Relaxed structures from a DFT study of W on Se's site in free-standing monolayer WSe2 (2H) under 2% biaxial compression

They can include metastable forms and reference structures, such as a clean host or a free molecule. Learned potentials proposed many of the starting structures, and made any amorphous part.

A slab (Se71W37, charge -1, net moment 3 μB), relaxed in HSE06:
108
Lattice="19.3288 0 0 -9.6644 16.7392 0 0 0 19" pbc="T T F"
Se 3.249 1.85 7.747
Se 0 1.86 7.684
Se 16.08 1.85 7.747
Se -1.616 4.678 7.747
Se 1.616 4.678 7.747
Se -8.032 15.79 7.747
Se 8.032 15.79 7.747
Se 6.451 1.861 7.818
Se 9.665 1.861 7.834
Se 12.879 1.861 7.818
Se 8.057 4.65 7.835
Se 11.273 4.65 7.836
Se 4.838 4.653 7.811
Se 14.492 4.653 7.811
Se -3.226 7.445 7.818
Se 3.227 7.445 7.818
Se 6.445 7.441 7.835
Se 9.665 7.439 7.842
Se 12.885 7.441 7.836
Se 0 7.463 7.798
Se -4.833 10.229 7.834
Se -1.612 10.236 7.826
Se 1.612 10.236 7.826
Se 4.833 10.229 7.834
Se 8.053 10.227 7.835
Se 11.276 10.227 7.835
Se -6.44 13.012 7.818
Se -3.217 13.015 7.826
Se 0 13.019 7.83
Se 3.217 13.015 7.826
Se 6.44 13.012 7.818
Se 9.664 13.013 7.811
Se -4.812 15.798 7.798
Se -1.604 15.807 7.826
Se 1.605 15.807 7.826
Se 4.812 15.798 7.798
W 0 0.026 9.394
W 3.222 -0.001 9.449
W 16.106 -0.001 9.449
W -1.588 2.777 9.394
W 1.589 2.777 9.393
W 0 5.581 9.449
W 6.442 -0.001 9.5
W 9.665 -0.001 9.515
W 12.887 -0.001 9.5
W 4.819 2.786 9.481
W 8.05 2.787 9.517
W 11.28 2.787 9.517
W 14.51 2.786 9.482
W -3.211 5.57 9.482
W 3.212 5.57 9.481
W 6.439 5.577 9.513
W 9.665 5.578 9.524
W 12.89 5.577 9.513
W -4.828 8.367 9.517
W -1.609 8.369 9.5
W 1.61 8.369 9.5
W 4.829 8.367 9.516
W 8.053 8.37 9.524
W 11.277 8.37 9.524
W -6.443 11.164 9.517
W -3.22 11.16 9.515
W 0 11.159 9.513
W 3.221 11.16 9.515
W 6.443 11.164 9.516
W 9.665 11.164 9.513
W -1.611 13.95 9.513
W 1.611 13.949 9.513
W -8.057 13.962 9.481
W -4.832 13.951 9.5
W 4.832 13.95 9.5
W 8.057 13.962 9.481
Se 3.136 1.852 11.135
Se 16.194 1.852 11.135
Se -1.56 4.579 11.135
Se 1.561 4.579 11.135
Se -8.09 15.887 11.135
Se 8.09 15.887 11.135
Se 6.414 1.859 11.185
Se 9.665 1.858 11.201
Se 12.915 1.859 11.185
Se 4.809 4.636 11.177
Se 8.046 4.646 11.203
Se 11.284 4.646 11.203
Se 14.521 4.636 11.177
Se -3.206 7.415 11.185
Se 0 7.414 11.168
Se 3.207 7.415 11.185
Se 6.436 7.434 11.203
Se 9.665 7.439 11.208
Se 12.894 7.434 11.203
Se -4.831 10.23 11.201
Se -1.61 10.221 11.196
Se 1.61 10.221 11.195
Se 4.831 10.23 11.201
Se 8.055 10.238 11.203
Se 11.274 10.238 11.203
Se -6.457 13.044 11.185
Se -3.228 13.024 11.196
Se 0 13.019 11.198
Se 3.228 13.024 11.196
Se 6.457 13.044 11.185
Se 9.664 13.046 11.177
Se -4.854 15.822 11.168
Se -1.618 15.812 11.196
Se 1.619 15.812 11.196
Se 4.854 15.822 11.168
W 0.002 1.858 11.316

A slab (Se71W37, charge -2, net moment 2 μB), relaxed in r2SCAN+rVV10:
108
Lattice="19.3992 0 0 -9.6996 16.8002 0 0 0 19" pbc="T T F"
Se -1.628 4.842 7.657
Se -7.936 15.768 7.657
Se -3.245 7.524 7.835
Se -4.835 10.274 7.849
Se -6.422 13.026 7.835
Se -0.088 1.815 7.86
Se 16.129 1.84 7.857
Se 3.18 1.853 7.883
Se 6.446 1.865 7.903
Se 9.687 1.867 7.92
Se 12.927 1.875 7.907
Se 1.579 4.627 7.882
Se 4.808 4.642 7.925
Se 8.05 4.654 7.92
Se 11.29 4.655 7.899
Se 14.526 4.668 7.857
Se 3.222 7.449 7.903
Se 6.439 7.444 7.92
Se 9.671 7.449 7.897
Se 0.018 7.512 7.861
Se 12.915 7.467 7.865
Se 8.06 10.249 7.899
Se -1.592 10.298 7.864
Se 1.637 10.286 7.898
Se 4.844 10.255 7.92
Se 11.308 10.25 7.865
Se 9.69 13.045 7.857
Se -3.193 13.071 7.864
Se 0.032 13.085 7.9
Se 3.258 13.079 7.934
Se 6.471 13.056 7.907
Se 8.041 15.847 7.856
Se -4.801 15.859 7.861
Se -1.589 15.874 7.898
Se 1.64 15.881 7.934
Se 4.842 15.862 7.887
W -1.725 3.072 9.413
W -9.517 16.569 9.412
W -0.065 5.623 9.512
W -3.224 5.657 9.507
W -4.856 8.421 9.541
W -1.621 8.431 9.539
W -6.451 11.184 9.541
W -8.029 13.979 9.507
W -4.825 13.98 9.539
W -6.478 16.731 9.512
W 9.703 0.003 9.607
W 12.972 0.009 9.616
W 1.498 2.732 9.578
W 4.805 2.76 9.589
W 8.057 2.789 9.607
W 11.31 2.8 9.6
W 14.561 2.812 9.563
W 3.177 5.581 9.589
W 6.43 5.579 9.609
W 9.68 5.592 9.594
W 12.921 5.608 9.558
W 1.619 8.416 9.579
W 4.828 8.382 9.607
W 8.067 8.386 9.594
W 11.305 8.393 9.562
W -3.222 11.206 9.551
W 0.012 11.214 9.581
W 3.238 11.201 9.607
W 6.464 11.193 9.6
W 9.701 11.185 9.558
W -1.598 14.002 9.581
W 1.628 14.006 9.61
W 4.878 14.028 9.616
W 8.1 14.003 9.562
W -3.217 16.793 9.579
W 6.411 16.768 9.599
W -0.549 1.548 10.924
Se 3.112 1.799 11.241
Se 1.498 4.595 11.241
Se 14.567 4.705 11.223
Se -1.641 4.75 11.247
Se -3.24 7.493 11.223
Se -0.019 7.471 11.227
Se 12.936 7.476 11.24
Se -4.843 10.27 11.237
Se -1.618 10.273 11.25
Se 11.326 10.264 11.24
Se -6.447 13.047 11.223
Se -3.228 13.061 11.25
Se 9.742 13.062 11.223
Se -8.022 15.803 11.246
Se -4.856 15.847 11.227
Se 6.425 1.847 11.285
Se 9.691 1.87 11.292
Se 12.961 1.899 11.285
Se 16.236 1.904 11.268
Se 4.784 4.628 11.279
Se 8.061 4.658 11.291
Se 11.321 4.678 11.271
Se 3.196 7.44 11.285
Se 6.449 7.451 11.291
Se 9.698 7.465 11.271
Se 1.611 10.269 11.282
Se 4.849 10.257 11.292
Se 8.095 10.265 11.271
Se 0.004 13.069 11.283
Se 3.254 13.073 11.292
Se 6.509 13.074 11.285
Se -1.617 15.86 11.283
Se 1.633 15.881 11.292
Se 4.854 15.869 11.343
Se 8.151 15.908 11.268

A slab (Se71W37, charge -2), relaxed in r2SCAN+rVV10:
108
Lattice="19.3992 0 0 -9.6996 16.8002 0 0 0 19" pbc="T T F"
Se 1.632 4.842 7.649
Se 7.938 15.765 7.648
Se 0.085 1.818 7.814
Se 3.247 7.524 7.835
Se 4.834 10.276 7.847
Se 6.424 13.027 7.835
Se 3.281 1.836 7.852
Se 6.468 1.875 7.928
Se 9.713 1.866 7.928
Se 12.958 1.868 7.913
Se 16.224 1.853 7.879
Se -1.576 4.624 7.878
Se 14.596 4.641 7.931
Se 4.886 4.673 7.851
Se 8.116 4.656 7.904
Se 11.354 4.653 7.927
Se -3.222 7.445 7.913
Se 9.735 7.447 7.897
Se 12.964 7.442 7.927
Se -0.018 7.514 7.859
Se 6.489 7.469 7.863
Se 8.093 10.247 7.863
Se 11.342 10.245 7.904
Se -4.842 10.257 7.928
Se -1.641 10.291 7.908
Se 1.589 10.302 7.864
Se 9.713 13.034 7.851
Se -6.474 13.064 7.929
Se -3.262 13.087 7.942
Se -0.038 13.089 7.908
Se 3.189 13.073 7.864
Se -8.033 15.844 7.854
Se -4.872 15.88 7.944
Se -1.648 15.883 7.942
Se 1.584 15.876 7.908
Se 4.8 15.859 7.859
W 1.733 3.055 9.395
W 9.532 16.573 9.396
W 0.065 5.623 9.506
W 3.244 5.65 9.503
W 1.621 8.432 9.538
W 4.86 8.423 9.539
W 6.452 11.181 9.539
W 4.824 13.981 9.538
W 8.045 13.967 9.503
W 6.48 16.731 9.506
W 3.219 0.011 9.649
W 6.434 0.016 9.634
W 9.689 0.005 9.617
W -1.479 2.722 9.567
W 4.824 2.833 9.566
W 8.095 2.806 9.609
W 11.341 2.79 9.615
W 14.605 2.758 9.595
W -3.168 5.574 9.595
W 6.483 5.613 9.559
W 9.724 5.595 9.6
W 12.972 5.578 9.617
W -4.828 8.384 9.615
W -1.615 8.415 9.584
W 8.1 8.391 9.563
W 11.333 8.383 9.6
W -3.243 11.208 9.617
W -0.012 11.217 9.586
W 3.221 11.207 9.551
W 9.697 11.181 9.559
W 12.934 11.188 9.609
W -4.879 14.022 9.634
W -1.634 14.01 9.624
W 1.596 14.002 9.586
W 11.274 14.009 9.566
W 3.221 16.792 9.584
W 0.616 1.511 10.855
Se 16.304 1.791 11.236
Se -1.482 4.587 11.237
Se 1.647 4.74 11.228
Se 4.839 4.717 11.231
Se 0.026 7.466 11.227
Se 3.243 7.49 11.216
Se 6.466 7.479 11.241
Se 4.844 10.27 11.236
Se 8.072 10.262 11.241
Se 6.451 13.047 11.216
Se 9.651 13.052 11.231
Se 4.863 15.845 11.227
Se 8.033 15.803 11.23
Se 12.981 1.846 11.288
Se 6.431 1.912 11.288
Se 9.709 1.872 11.303
Se 14.621 4.626 11.284
Se 8.081 4.684 11.276
Se 11.342 4.659 11.299
Se -3.191 7.436 11.288
Se 12.953 7.45 11.299
Se 9.704 7.465 11.279
Se -4.85 10.257 11.303
Se -1.61 10.269 11.286
Se 1.621 10.272 11.252
Se 11.301 10.261 11.277
Se -6.523 13.077 11.287
Se -3.255 13.074 11.313
Se -0.003 13.069 11.292
Se 3.231 13.06 11.252
Se -8.152 15.896 11.35
Se -4.872 15.881 11.337
Se -1.633 15.883 11.313
Se 1.618 15.861 11.287
Se 3.177 1.913 11.352

A slab (Se71W37, charge -2, net moment 4 μB), relaxed in r2SCAN+rVV10:
108
Lattice="19.3992 0 0 -9.6996 16.8002 0 0 0 19" pbc="T T F"
Se 0.001 1.867 7.696
Se 3.264 1.852 7.772
Se 16.137 1.852 7.773
Se -1.619 4.7 7.773
Se 1.62 4.701 7.772
Se 4.858 4.671 7.845
Se 14.542 4.671 7.846
Se 0 7.495 7.832
Se 9.7 13.058 7.845
Se -8.055 15.848 7.772
Se 8.056 15.848 7.773
Se -4.825 15.853 7.833
Se 4.826 15.853 7.832
Se 6.477 1.87 7.863
Se 9.7 1.863 7.872
Se 12.923 1.87 7.863
Se 8.087 4.67 7.878
Se 11.313 4.67 7.878
Se -3.241 7.474 7.863
Se 3.241 7.474 7.863
Se 6.471 7.469 7.878
Se 9.7 7.467 7.863
Se 12.929 7.469 7.878
Se -4.846 10.269 7.872
Se -1.616 10.277 7.87
Se 1.616 10.277 7.87
Se 4.847 10.269 7.872
Se 8.084 10.262 7.878
Se 11.316 10.262 7.878
Se -6.464 13.056 7.863
Se -3.224 13.063 7.87
Se 0.001 13.067 7.856
Se 3.224 13.063 7.87
Se 6.464 13.057 7.862
Se -1.608 15.861 7.87
Se 1.609 15.861 7.87
W 0.001 0.03 9.418
W -1.589 2.784 9.419
W 1.591 2.785 9.418
W 4.828 2.798 9.519
W 14.572 2.797 9.519
W -3.219 5.583 9.519
W 0 5.605 9.487
W 3.221 5.583 9.519
W -1.61 8.397 9.545
W 1.611 8.397 9.544
W -8.092 14.021 9.519
W -4.85 14.007 9.545
W 4.85 14.007 9.544
W 8.092 14.02 9.519
W -6.462 16.798 9.487
W -3.239 16.798 9.545
W 3.24 16.797 9.545
W 6.463 16.798 9.487
W 9.7 0 9.563
W 8.09 2.794 9.563
W 11.31 2.795 9.563
W 6.461 5.597 9.557
W 9.7 5.62 9.57
W 12.939 5.597 9.557
W -4.848 8.409 9.563
W 4.848 8.408 9.562
W 8.101 8.39 9.57
W 11.3 8.391 9.57
W -6.458 11.197 9.563
W -3.233 11.2 9.563
W 0 11.219 9.562
W 3.233 11.2 9.563
W 6.459 11.198 9.562
W 9.7 11.207 9.557
W -1.6 13.991 9.562
W 1.601 13.991 9.562
Se 3.13 1.857 11.18
Se 6.434 1.87 11.228
Se 12.966 1.869 11.227
Se 16.27 1.856 11.18
Se -1.556 4.583 11.18
Se 1.557 4.583 11.179
Se 4.823 4.651 11.224
Se 14.577 4.651 11.224
Se -3.219 7.437 11.227
Se 0.001 7.438 11.218
Se 3.22 7.437 11.227
Se -1.614 10.259 11.246
Se 1.615 10.26 11.246
Se -6.485 13.094 11.227
Se -3.238 13.073 11.246
Se 3.239 13.072 11.246
Se 6.486 13.094 11.228
Se 9.7 13.098 11.224
Se -4.875 15.881 11.218
Se -1.624 15.869 11.246
Se 1.624 15.869 11.246
Se 4.875 15.881 11.218
Se -8.125 15.962 11.18
Se 8.126 15.961 11.179
W 0.003 1.866 11.304
Se 9.7 1.861 11.258
Se 8.075 4.665 11.251
Se 11.325 4.666 11.251
Se 6.462 7.46 11.25
Se 9.7 7.467 11.28
Se 12.938 7.46 11.251
Se -4.845 10.27 11.258
Se 4.846 10.269 11.257
Se 8.086 10.275 11.25
Se 11.313 10.275 11.251
Se 0.001 13.067 11.273

A slab (Se71W37, charge -2, net moment 2 μB), relaxed in HSE06:
108
Lattice="19.3288 0 0 -9.6644 16.7392 0 0 0 19" pbc="T T F"
Se -0.001 1.86 7.694
Se 3.254 1.843 7.756
Se 6.45 1.86 7.832
Se 9.668 1.862 7.842
Se 12.877 1.862 7.833
Se 16.077 1.854 7.755
Se 11.272 4.65 7.85
Se -1.622 4.678 7.753
Se 1.614 4.685 7.759
Se 4.842 4.652 7.824
Se 14.495 4.651 7.814
Se -3.229 7.445 7.832
Se 3.226 7.446 7.832
Se 6.444 7.449 7.844
Se 0.004 7.468 7.802
Se -4.83 10.228 7.847
Se -1.614 10.233 7.838
Se 1.612 10.237 7.838
Se 4.841 10.226 7.834
Se 8.046 10.222 7.843
Se -6.441 13.012 7.832
Se -3.217 13.023 7.832
Se 0 13.02 7.845
Se 3.217 13.01 7.841
Se 6.439 13.01 7.832
Se 9.668 13.012 7.82
Se -8.03 15.789 7.758
Se -4.801 15.793 7.794
Se -1.611 15.802 7.832
Se 1.602 15.811 7.842
Se 4.812 15.794 7.808
Se 8.029 15.787 7.76
Se 8.055 4.646 7.85
Se 9.664 7.439 7.858
Se 12.885 7.438 7.851
Se 11.275 10.231 7.853
W 0 0.025 9.404
W -1.591 2.779 9.403
W 1.592 2.778 9.399
W 9.654 0.004 9.529
W 16.101 0.001 9.461
W 4.819 2.784 9.493
W 8.057 2.779 9.531
W 11.278 2.788 9.531
W 14.511 2.793 9.495
W -3.215 5.565 9.494
W -0.01 5.592 9.459
W 3.217 5.569 9.493
W 6.438 5.583 9.527
W 9.661 5.578 9.539
W 12.902 5.568 9.527
W -4.828 8.367 9.531
W -1.602 8.363 9.512
W 1.608 8.37 9.513
W 4.83 8.378 9.531
W 8.05 8.37 9.539
W 11.275 8.371 9.539
W 3.236 11.148 9.529
W -6.435 11.164 9.531
W -3.221 11.166 9.529
W -0.004 11.159 9.527
W 6.439 11.157 9.53
W 9.655 11.168 9.527
W -1.613 13.95 9.527
W -8.056 13.964 9.494
W -4.829 13.961 9.513
W 1.609 13.95 9.527
W 4.832 13.95 9.513
W 8.063 13.956 9.494
W -6.422 16.725 9.46
W -3.226 16.73 9.512
W 3.229 16.737 9.514
Se 3.136 1.845 11.144
Se 16.194 1.856 11.15
Se -1.564 4.578 11.15
Se 1.556 4.582 11.142
Se -8.085 15.89 11.147
Se 8.089 15.886 11.144
Se 6.412 1.857 11.197
Se 9.668 1.859 11.221
Se 12.914 1.859 11.198
Se 4.81 4.634 11.19
Se 8.043 4.641 11.217
Se 11.283 4.645 11.218
Se 14.526 4.634 11.2
Se -3.207 7.415 11.197
Se 0.004 7.417 11.187
Se 3.205 7.415 11.197
Se 6.434 7.442 11.223
Se 9.664 7.439 11.222
Se 12.895 7.431 11.215
Se -4.827 10.229 11.216
Se -1.611 10.218 11.209
Se 1.61 10.221 11.209
Se 4.838 10.227 11.229
Se 8.048 10.234 11.223
Se 11.273 10.243 11.214
Se -6.457 13.046 11.198
Se -3.229 13.032 11.215
Se -0.001 13.019 11.21
Se 3.229 13.02 11.207
Se 6.456 13.043 11.197
Se 9.668 13.048 11.195
Se -4.846 15.819 11.196
Se -1.626 15.808 11.216
Se 1.616 15.816 11.206
Se 4.855 15.819 11.184
W 0.01 1.867 11.306

A slab (Se71W37), relaxed in r2SCAN+rVV10:
108
Lattice="19.3992 0 0 -9.6996 16.8002 0 0 0 19" pbc="T T F"
Se -0.003 1.939 6.568
Se 1.638 4.681 6.843
Se 6.385 13.024 6.827
Se 8.138 15.847 6.776
Se -8.067 15.853 6.825
Se 16.199 1.837 6.911
Se 3.252 1.894 6.858
Se -1.65 4.663 6.875
Se 4.882 4.672 6.941
Se -0.021 7.492 6.917
Se 3.234 7.468 6.928
Se 4.83 10.244 6.934
Se 1.592 10.275 6.945
Se 9.73 13.048 6.901
Se 3.203 13.073 6.94
Se 4.904 15.885 6.947
Se 6.493 1.873 6.976
Se 9.73 1.873 7.02
Se 12.967 1.869 7.004
Se 14.551 4.645 6.997
Se 8.116 4.662 7.006
Se 11.339 4.658 7.032
Se -3.258 7.469 6.982
Se 6.487 7.459 6.972
Se 9.724 7.456 7.017
Se 12.932 7.459 7.03
Se -4.873 10.272 7.018
Se -1.646 10.282 6.981
Se 8.106 10.252 6.959
Se 11.306 10.264 7.02
Se -6.48 13.073 6.99
Se -3.249 13.079 6.998
Se -0.019 13.082 6.981
Se -4.844 15.881 6.96
Se -1.603 15.88 6.998
Se 1.638 15.882 6.989
W 0.037 0.191 8.353
W 1.504 2.751 8.432
W -1.464 2.728 8.459
W 0.001 5.572 8.547
W 8.035 13.958 8.478
W 3.156 0.051 8.556
W 4.827 2.805 8.62
W -3.212 5.576 8.646
W 3.226 5.582 8.596
W -1.621 8.394 8.648
W 1.608 8.39 8.616
W 4.84 8.388 8.635
W 3.223 11.197 8.624
W 6.458 11.198 8.597
W 4.863 13.994 8.592
W -8.12 14.064 8.628
W 6.667 16.741 8.59
W 6.457 0.016 8.667
W 9.721 0 8.693
W 8.089 2.798 8.694
W 11.358 2.788 8.712
W 14.632 2.765 8.665
W 6.471 5.596 8.664
W 9.715 5.595 8.713
W 12.96 5.584 8.714
W -4.847 8.399 8.703
W 8.087 8.402 8.675
W 11.317 8.404 8.717
W -3.249 11.213 8.689
W -0.01 11.203 8.656
W 9.667 11.248 8.656
W 12.909 11.229 8.701
W -4.881 14.027 8.671
W -1.627 14.012 8.682
W 1.618 14.004 8.659
W 3.292 16.792 8.663
Se 3.071 1.901 10.225
Se -1.528 4.536 10.231
Se 1.557 4.555 10.208
Se 16.436 1.781 10.259
Se 4.814 4.659 10.318
Se 0.008 7.409 10.289
Se 3.209 7.434 10.304
Se 6.447 7.469 10.345
Se 1.619 10.25 10.32
Se 4.846 10.271 10.306
Se 8.05 10.296 10.333
Se 3.26 13.07 10.311
Se 6.471 13.083 10.261
Se -4.937 15.932 10.308
Se 5.007 15.862 10.284
Se -8.224 16.012 10.319
Se 13.028 1.836 10.371
Se 6.418 1.879 10.351
Se 9.716 1.861 10.387
Se 14.622 4.62 10.367
Se 8.071 4.665 10.38
Se 11.343 4.653 10.404
Se -3.2 7.432 10.355
Se 9.688 7.475 10.392
Se 12.947 7.462 10.4
Se -4.862 10.282 10.384
Se -1.614 10.256 10.351
Se 11.274 10.312 10.376
Se -6.517 13.134 10.355
Se -3.259 13.094 10.367
Se 0.005 13.066 10.353
Se 9.651 13.212 10.377
W 8.692 15.641 10.364
Se -1.627 15.88 10.368
Se 1.67 15.861 10.359
Se 7.853 16.138 12.432

A slab (Se71W37), relaxed in HSE06:
108
Lattice="19.3288 0 0 -9.6644 16.7392 0 0 0 19" pbc="T T F"
Se -0.004 1.932 6.573
Se 3.241 1.888 6.845
Se 1.633 4.665 6.83
Se 6.363 12.978 6.819
Se -8.036 15.796 6.815
Se 8.108 15.79 6.774
Se 16.139 1.829 6.903
Se -1.645 4.645 6.864
Se 4.865 4.656 6.927
Se 3.223 7.442 6.913
Se -0.021 7.465 6.903
Se 1.587 10.24 6.93
Se 4.813 10.208 6.919
Se 8.078 10.216 6.947
Se 3.192 13.027 6.927
Se 9.696 13 6.891
Se -4.826 15.824 6.947
Se 4.889 15.83 6.939
Se 6.47 1.868 6.962
Se 9.696 1.868 7.006
Se 12.92 1.864 6.993
Se 8.087 4.647 6.992
Se 11.298 4.642 7.018
Se 14.497 4.628 6.986
Se -3.246 7.443 6.969
Se 6.465 7.434 6.958
Se 9.689 7.43 7.003
Se 12.885 7.432 7.017
Se -4.856 10.236 7.005
Se -1.64 10.246 6.966
Se 11.264 10.229 7.008
Se -6.458 13.027 6.979
Se -3.237 13.033 6.984
Se -0.018 13.036 6.967
Se -1.596 15.824 6.984
Se 1.634 15.827 6.976
W 0.041 0.184 8.346
W -1.466 2.723 8.45
W 1.506 2.747 8.42
W 3.148 0.053 8.542
W 0.002 5.554 8.531
W 8.009 13.908 8.469
W 6.434 0.017 8.649
W 4.81 2.797 8.603
W -3.2 5.556 8.631
W 3.215 5.564 8.578
W 6.448 5.577 8.646
W -1.615 8.365 8.63
W 1.602 8.361 8.598
W 4.823 8.359 8.616
W -0.01 11.163 8.638
W 3.212 11.158 8.606
W 6.434 11.155 8.581
W 9.631 11.207 8.642
W 4.845 13.944 8.578
W -8.091 14.014 8.616
W 1.613 13.954 8.641
W 3.28 16.734 8.649
W 6.639 16.683 8.579
W 9.686 0.001 8.676
W 8.06 2.79 8.676
W 11.315 2.78 8.696
W 14.578 2.756 8.652
W 9.68 5.576 8.695
W 12.912 5.565 8.697
W -4.83 8.37 8.687
W 8.058 8.373 8.657
W 11.276 8.375 8.7
W -3.237 11.173 8.671
W 12.862 11.189 8.686
W -4.862 13.977 8.654
W -1.621 13.962 8.664
Se 16.371 1.778 10.246
Se 3.065 1.896 10.207
Se -1.522 4.525 10.215
Se 1.553 4.544 10.19
Se 6.446 13.032 10.242
Se 6.396 1.874 10.329
Se 4.797 4.645 10.297
Se 14.567 4.606 10.348
Se -3.188 7.407 10.334
Se 0.008 7.384 10.268
Se 3.198 7.409 10.282
Se 6.423 7.443 10.324
Se -1.607 10.22 10.329
Se 1.613 10.214 10.298
Se 4.828 10.234 10.285
Se 8.018 10.258 10.314
Se -3.246 13.047 10.346
Se 0.005 13.02 10.332
Se 3.248 13.022 10.291
Se -6.491 13.086 10.336
Se -1.62 15.823 10.346
Se 1.663 15.804 10.339
Se 4.986 15.803 10.268
Se -4.916 15.875 10.289
Se -8.184 15.951 10.3
Se 12.977 1.832 10.353
Se 9.68 1.855 10.366
Se 11.3 4.638 10.383
Se 8.042 4.65 10.359
Se 9.653 7.448 10.372
Se 12.9 7.436 10.38
Se -4.843 10.246 10.364
Se 11.233 10.273 10.357
Se 9.618 13.162 10.362
W 8.661 15.584 10.363
Se 7.831 16.083 12.427

A slab (Se71W37, charge +1, net moment 1 μB), relaxed in HSE06:
108
Lattice="19.3288 0 0 -9.6644 16.7392 0 0 0 19" pbc="T T F"
Se 0.006 1.857 7.678
Se 3.284 1.836 7.787
Se 1.597 4.722 7.799
Se -8.003 15.769 7.788
Se 7.985 15.786 7.801
Se 6.452 1.875 7.92
Se 9.669 1.869 7.944
Se 12.889 1.871 7.934
Se 16.12 1.881 7.885
Se -1.623 4.629 7.885
Se 4.838 4.659 7.901
Se 8.057 4.655 7.941
Se 14.488 4.655 7.93
Se -3.23 7.432 7.934
Se 6.443 7.445 7.939
Se -0.015 7.467 7.902
Se 3.223 7.45 7.919
Se -4.838 10.222 7.944
Se -1.62 10.234 7.934
Se 1.607 10.239 7.929
Se 4.83 10.231 7.938
Se 8.049 10.227 7.939
Se 11.272 10.224 7.942
Se -6.451 13.005 7.92
Se -3.22 13.01 7.93
Se -0.004 13.022 7.936
Se 3.211 13.018 7.929
Se 6.435 13.013 7.919
Se 9.66 13.011 7.902
Se -4.794 15.787 7.885
Se -1.601 15.812 7.929
Se 1.602 15.815 7.934
Se 4.801 15.808 7.902
Se 11.273 4.655 7.95
Se 9.663 7.441 7.951
Se 12.881 7.439 7.95
W 0.02 0.023 9.38
W 1.603 2.762 9.378
W 3.222 0 9.514
W 16.105 0.02 9.544
W -1.484 2.717 9.541
W -0.019 5.572 9.544
W 6.435 0.006 9.597
W 9.661 0.006 9.624
W 12.887 0.007 9.611
W 4.79 2.793 9.567
W 8.047 2.795 9.624
W 11.282 2.793 9.632
W 14.524 2.796 9.605
W 3.199 5.554 9.568
W 6.431 5.578 9.616
W 9.66 5.582 9.637
W 12.888 5.578 9.634
W 16.116 5.554 9.605
W -1.616 8.366 9.611
W 1.602 8.366 9.601
W 4.824 8.367 9.62
W 8.05 8.372 9.631
W 11.271 8.373 9.637
W 14.497 8.362 9.632
W -3.228 11.159 9.624
W -0.006 11.159 9.62
W 3.218 11.162 9.62
W 6.442 11.168 9.62
W 9.66 11.171 9.617
W 12.878 11.163 9.625
W -4.841 13.954 9.598
W -1.618 13.954 9.618
W 1.608 13.954 9.62
W 4.831 13.959 9.601
W 8.065 13.981 9.568
W 11.252 13.984 9.567
Se 16.206 1.856 11.249
Se -1.558 4.567 11.248
Se 1.537 4.553 11.2
Se 8.099 15.921 11.2
W 0.43 1.617 11.303
Se 3.113 1.826 11.251
Se 6.397 1.869 11.279
Se 9.66 1.864 11.312
Se 12.918 1.862 11.301
Se 4.794 4.638 11.272
Se 11.277 4.649 11.321
Se 14.517 4.638 11.305
Se 8.037 4.65 11.313
Se -3.208 7.411 11.301
Se -0.004 7.408 11.27
Se 3.198 7.403 11.279
Se 6.429 7.436 11.309
Se 9.658 7.443 11.322
Se 12.888 7.439 11.321
Se -4.838 10.231 11.312
Se -1.614 10.222 11.305
Se 1.606 10.22 11.3
Se 4.828 10.232 11.305
Se 8.05 10.243 11.309
Se 11.266 10.244 11.314
Se -3.237 13.029 11.3
Se -0.005 13.022 11.305
Se 3.228 13.028 11.3
Se -6.474 13.055 11.279
Se 6.463 13.058 11.28
Se 9.656 13.058 11.273
Se -4.858 15.824 11.257
Se -1.627 15.819 11.3
Se 1.615 15.816 11.305
Se 4.858 15.828 11.271
Se -8.079 15.922 11.251
